Relaxed structures: ScSnSe2I

In ScSnSe2I, one Sn atom in 5 was replaced by Li, Al or In. All runs used one cell of 25 atoms, in which the atoms and the lattice relaxed.

ScSnSe2I (I-4m2), relaxed in PBE (GPAW):
{"group": "I-4m2", "cell": {"a": 4.505, "c": 16.862}, "sites": [["I", "2c", 0, 0.5, 0.25], ["Sc", "2b", 0, 0, 0.5], ["Se", "4f", 0, 0.5, 0.5774], ["Sn", "2d", 0, 0.5, 0.75]]}

Li substituting for Sn in ScSnSe2I (I-4m2), 1 in 5, relaxed in PBE (GPAW):
{"group": "I-4", "cell": {"a": 9.982, "c": 16.578}, "sites": [["I", "2d", 0, 0.5, 0.75], ["I", "8g", 0.0972, 0.8023, 0.2484], ["Li", "2c", 0, 0.5, 0.25], ["Sc", "2b", 0, 0, 0.5], ["Sc", "8g", 0.0957, 0.3075, 0.0048], ["Se", "4f", 0, 0.5, 0.0908], ["Se", "8g", 0.094, 0.7949, 0.5769], ["Se", "8g", 0.1034, 0.7935, 0.9239], ["Sn", "8g", 0.1037, 0.8014, 0.7514]]}

Al substituting for Sn in ScSnSe2I (I-4m2), 1 in 5, spin-polarized, relaxed in PBE (GPAW):
{"group": "I-4", "cell": {"a": 9.962, "c": 16.619}, "sites": [["Al", "2c", 0, 0.5, 0.25], ["I", "2d", 0, 0.5, 0.75], ["I", "8g", 0.1019, 0.773, 0.2497], ["Sc", "2b", 0, 0, 0.5], ["Sc", "8g", 0.1021, 0.3016, 0.0092], ["Se", "4f", 0, 0.5, 0.0975], ["Se", "8g", 0.0923, 0.7919, 0.5749], ["Se", "8g", 0.0933, 0.7921, 0.9243], ["Sn", "8g", 0.0915, 0.8065, 0.7494]]}

In substituting for Sn in ScSnSe2I (I-4m2), 1 in 5, relaxed in PBE (GPAW):
{"group": "I-4", "cell": {"a": 10.038, "c": 16.834}, "sites": [["I", "2d", 0, 0.5, 0.75], ["I", "8g", 0.1009, 0.8001, 0.2488], ["In", "2c", 0, 0.5, 0.25], ["Sc", "2b", 0, 0, 0.5], ["Sc", "8g", 0.1003, 0.3003, 0.001], ["Se", "4f", 0, 0.5, 0.0799], ["Se", "8g", 0.098, 0.7987, 0.5774], ["Se", "8g", 0.0993, 0.7989, 0.9227], ["Sn", "8g", 0.097, 0.8022, 0.7499]]}
